Relaxed structures from a DFT study of the reaction NH3(g) → NH2* + H* (dissociative adsorption; NH2 goes to the Ga atom and H to the N atom) at two bonded surface atoms (bare Ga and bare N) on clean Al0.25Ga0.75N(10-10)

They can include metastable forms and reference structures, such as a clean host or a free molecule. Learned potentials proposed many of the starting structures, and made any amorphous part.

A slab (Al11Ga37H19N49), relaxed in r2SCAN+rVV10 with the first 48 atoms held:
116
Lattice="12.6345 0 0 0 10.2476 0 0 0 22.5" pbc="T T F"
H 0 4.611 6
H 3.159 4.614 6.01
H 6.317 4.614 6.01
H 9.476 4.614 6.01
H 0 9.738 6.01
H 3.159 9.735 6
H 6.317 9.738 6.01
H 9.476 9.738 6.01
H 0 2.264 6.539
H 3.159 2.264 6.539
H 6.317 2.264 6.539
H 9.476 2.264 6.539
H 0 7.388 6.539
H 3.159 7.388 6.539
H 6.317 7.388 6.539
H 9.476 7.388 6.539
Ga 0 0 7.495
Al 3.159 0 7.495
Ga 6.317 0 7.495
Ga 9.476 0 7.495
N 0 1.936 7.495
N 3.159 1.936 7.495
N 6.317 1.936 7.495
N 9.476 1.936 7.495
Al 0 5.124 7.495
Ga 3.159 5.124 7.495
Ga 6.317 5.124 7.495
Ga 9.476 5.124 7.495
N 0 7.06 7.495
N 3.159 7.06 7.495
N 6.317 7.06 7.495
N 9.476 7.06 7.495
Ga 1.579 2.562 8.406
Al 4.738 2.562 8.406
Ga 7.897 2.562 8.406
Al 11.055 2.562 8.406
N 1.579 4.498 8.406
N 4.738 4.498 8.406
N 7.897 4.498 8.406
N 11.055 4.498 8.406
Ga 1.579 7.686 8.406
Ga 4.738 7.686 8.406
Ga 7.897 7.686 8.406
Ga 11.055 7.686 8.406
N 1.579 9.622 8.406
N 4.738 9.622 8.406
N 7.897 9.622 8.406
N 11.055 9.622 8.406
N 1.615 1.934 10.242
N 4.706 1.949 10.183
N 7.89 1.903 10.22
N 11.056 1.927 10.173
Al 4.743 5.074 10.216
Al 7.886 5.094 10.21
Ga 11.046 5.101 10.244
N 1.576 7.03 10.226
N 4.749 6.982 10.216
N 7.931 7.001 10.224
N 11.013 7.058 10.245
Ga 4.745 10.22 10.247
Ga 11.044 10.203 10.25
Ga 1.595 5.075 10.254
Ga 1.581 10.218 10.251
Ga 7.898 10.192 10.253
Ga 0 2.562 11.1
Al 3.17 2.565 11.086
Ga 6.307 2.579 11.083
Ga 9.476 2.565 11.089
N 3.209 4.447 11.125
N 6.323 4.53 11.122
N 9.425 4.495 11.119
Ga 3.173 7.675 11.096
Ga 6.341 7.666 11.12
Al 9.452 7.669 11.119
Ga 12.624 7.689 11.108
N 12.629 4.491 11.176
N 0 9.621 11.177
N 3.163 9.603 11.16
N 6.311 9.61 11.187
N 9.476 9.552 11.153
N 3.168 1.914 12.912
N 9.43 7.055 12.938
N 6.321 1.839 12.958
N 9.473 1.884 12.974
N 12.625 1.901 12.995
Al 6.312 5.096 12.989
Ga 9.46 5.108 13.018
N 0.004 7.026 13
N 3.166 7.016 12.987
N 6.358 6.983 12.989
Al 6.347 10.179 13.048
Ga 0 5.092 13.094
Ga 3.181 5.077 13.056
Ga 3.178 10.214 13.072
Ga 9.429 10.17 13.076
Ga 12.625 10.21 13.102
Ga 1.589 2.7 13.613
Ga 4.757 2.693 13.596
Ga 7.884 2.69 13.599
Ga 11.04 2.71 13.635
Ga 1.59 7.837 13.64
Ga 4.772 7.82 13.597
Ga 11.03 7.823 13.604
N 4.799 4.485 13.827
N 7.847 4.491 13.838
Al 7.89 7.744 13.795
N 7.848 9.531 13.824
N 4.786 9.613 13.84
N 1.597 4.486 13.9
N 11.024 4.505 13.898
N 1.592 9.627 13.913
N 11.035 9.607 13.915
H 7.883 5.774 15.232
N 7.919 6.781 15.53
H 8.753 6.925 16.091
H 7.122 6.972 16.131

A slab (Al11Ga37H19N49), relaxed in r2SCAN+rVV10 with the first 48 atoms held:
116
Lattice="12.6345 0 0 0 10.2476 0 0 0 22.5" pbc="T T F"
H 0 4.611 6
H 3.159 4.614 6.01
H 6.317 4.614 6.01
H 9.476 4.614 6.01
H 0 9.738 6.01
H 3.159 9.735 6
H 6.317 9.738 6.01
H 9.476 9.738 6.01
H 0 2.264 6.539
H 3.159 2.264 6.539
H 6.317 2.264 6.539
H 9.476 2.264 6.539
H 0 7.388 6.539
H 3.159 7.388 6.539
H 6.317 7.388 6.539
H 9.476 7.388 6.539
Ga 0 0 7.495
Al 3.159 0 7.495
Ga 6.317 0 7.495
Ga 9.476 0 7.495
N 0 1.936 7.495
N 3.159 1.936 7.495
N 6.317 1.936 7.495
N 9.476 1.936 7.495
Al 0 5.124 7.495
Ga 3.159 5.124 7.495
Ga 6.317 5.124 7.495
Ga 9.476 5.124 7.495
N 0 7.06 7.495
N 3.159 7.06 7.495
N 6.317 7.06 7.495
N 9.476 7.06 7.495
Ga 1.579 2.562 8.406
Al 4.738 2.562 8.406
Ga 7.897 2.562 8.406
Al 11.055 2.562 8.406
N 1.579 4.498 8.406
N 4.738 4.498 8.406
N 7.897 4.498 8.406
N 11.055 4.498 8.406
Ga 1.579 7.686 8.406
Ga 4.738 7.686 8.406
Ga 7.897 7.686 8.406
Ga 11.055 7.686 8.406
N 1.579 9.622 8.406
N 4.738 9.622 8.406
N 7.897 9.622 8.406
N 11.055 9.622 8.406
N 1.623 1.937 10.244
N 4.707 1.949 10.182
N 7.881 1.909 10.224
N 11.055 1.926 10.172
Al 4.743 5.065 10.218
Al 7.883 5.085 10.216
Ga 11.047 5.095 10.246
N 1.575 7.03 10.227
N 4.741 6.977 10.211
N 7.932 7 10.226
N 11.022 7.056 10.242
Ga 1.581 10.224 10.249
Ga 4.743 10.231 10.24
Ga 1.598 5.071 10.254
Ga 7.897 10.203 10.251
Ga 11.046 10.206 10.25
Ga 0.002 2.561 11.097
Al 3.184 2.567 11.108
Ga 6.29 2.584 11.116
Ga 9.472 2.57 11.087
N 3.208 4.45 11.12
N 6.318 4.536 11.123
N 9.429 4.5 11.121
Ga 3.169 7.669 11.098
Ga 6.323 7.66 11.089
Al 9.467 7.666 11.096
Ga 12.628 7.69 11.111
N 12.631 4.491 11.173
N 9.473 9.549 11.157
N 0.002 9.621 11.18
N 3.167 9.597 11.156
N 6.306 9.602 11.186
N 3.177 1.92 12.913
N 9.44 7.051 12.936
N 6.307 1.845 12.961
N 9.474 1.885 12.972
N 12.621 1.899 12.989
Al 6.297 5.077 13.013
Ga 9.451 5.097 13.045
N 0.001 7.028 13.005
N 3.168 7.017 12.989
N 6.344 6.98 12.987
Ga 3.168 10.227 13.043
Al 6.336 10.201 13.025
Ga 0.006 5.09 13.091
Ga 3.203 5.062 13.056
Ga 9.447 10.187 13.078
Ga 12.629 10.213 13.105
Ga 1.594 2.7 13.588
Ga 7.874 2.698 13.58
Ga 11.041 2.713 13.632
Ga 1.592 7.835 13.643
Ga 4.763 7.814 13.617
Al 7.882 7.791 13.58
Ga 11.035 7.824 13.627
Ga 4.748 2.65 13.813
N 4.794 4.486 13.84
N 7.845 4.491 13.815
N 7.842 9.536 13.82
N 1.601 4.485 13.891
N 11.032 4.506 13.89
N 1.6 9.628 13.92
N 4.783 9.618 13.863
N 11.039 9.61 13.922
H 4.743 0.63 15.259
N 4.708 1.627 15.583
H 3.867 1.776 16.132
H 5.503 1.819 16.184

A slab (Al11Ga37H19N49), relaxed in r2SCAN+rVV10 with the first 48 atoms held:
116
Lattice="12.6345 0 0 0 10.2476 0 0 0 22.5" pbc="T T F"
H 0 4.611 6
H 3.159 4.614 6.01
H 6.317 4.614 6.01
H 9.476 4.614 6.01
H 0 9.738 6.01
H 3.159 9.735 6
H 6.317 9.738 6.01
H 9.476 9.738 6.01
H 0 2.264 6.539
H 3.159 2.264 6.539
H 6.317 2.264 6.539
H 9.476 2.264 6.539
H 0 7.388 6.539
H 3.159 7.388 6.539
H 6.317 7.388 6.539
H 9.476 7.388 6.539
Ga 0 0 7.495
Al 3.159 0 7.495
Ga 6.317 0 7.495
Ga 9.476 0 7.495
N 0 1.936 7.495
N 3.159 1.936 7.495
N 6.317 1.936 7.495
N 9.476 1.936 7.495
Al 0 5.124 7.495
Ga 3.159 5.124 7.495
Ga 6.317 5.124 7.495
Ga 9.476 5.124 7.495
N 0 7.06 7.495
N 3.159 7.06 7.495
N 6.317 7.06 7.495
N 9.476 7.06 7.495
Ga 1.579 2.562 8.406
Al 4.738 2.562 8.406
Ga 7.897 2.562 8.406
Al 11.055 2.562 8.406
N 1.579 4.498 8.406
N 4.738 4.498 8.406
N 7.897 4.498 8.406
N 11.055 4.498 8.406
Ga 1.579 7.686 8.406
Ga 4.738 7.686 8.406
Ga 7.897 7.686 8.406
Ga 11.055 7.686 8.406
N 1.579 9.622 8.406
N 4.738 9.622 8.406
N 7.897 9.622 8.406
N 11.055 9.622 8.406
N 1.614 1.933 10.241
N 4.707 1.949 10.182
N 7.891 1.903 10.222
N 11.055 1.928 10.175
Al 4.743 5.073 10.212
Al 7.885 5.095 10.214
Ga 11.047 5.095 10.247
N 1.583 7.035 10.229
N 4.741 6.978 10.211
N 7.924 7.005 10.229
N 11.022 7.054 10.239
Ga 4.742 10.221 10.247
Ga 11.045 10.206 10.249
Ga 1.595 5.081 10.251
Ga 1.583 10.215 10.252
Ga 7.894 10.192 10.255
Ga 0.002 2.562 11.1
Al 3.169 2.558 11.084
Ga 6.307 2.579 11.084
Ga 9.475 2.572 11.091
N 3.211 4.443 11.121
N 6.316 4.53 11.123
N 9.427 4.501 11.124
Ga 3.185 7.679 11.125
Ga 6.306 7.666 11.12
Al 9.466 7.665 11.091
Ga 12.63 7.689 11.106
N -0.001 4.491 11.176
N 9.476 9.548 11.155
N 3.164 9.606 11.159
N 6.309 9.61 11.19
N 12.633 9.621 11.177
N 3.168 1.915 12.91
N 9.445 7.049 12.93
N 6.32 1.841 12.96
N 9.471 1.887 12.977
N 12.628 1.901 12.995
Ga 3.175 5.087 13.024
Al 6.323 5.098 12.988
Ga 9.454 5.099 13.048
N 3.178 7.024 12.987
N 6.337 6.983 12.988
N 12.629 7.026 12.999
Ga 0.003 5.092 13.094
Ga 3.198 10.201 13.076
Al 6.31 10.179 13.053
Ga 9.444 10.184 13.076
Ga 12.632 10.211 13.101
Ga 1.593 2.703 13.611
Ga 4.754 2.686 13.598
Ga 7.881 2.701 13.601
Ga 11.043 2.708 13.637
Ga 1.594 7.832 13.619
Al 7.879 7.79 13.554
Ga 11.035 7.83 13.622
N 4.794 4.487 13.843
N 7.842 4.495 13.826
Ga 4.762 7.778 13.837
N 7.845 9.532 13.812
N 1.606 4.491 13.903
N 11.033 4.501 13.894
N 1.597 9.621 13.907
N 4.783 9.619 13.866
N 11.039 9.615 13.918
H 4.771 5.741 15.254
N 4.739 6.732 15.597
H 3.897 6.87 16.146
H 5.533 6.908 16.204
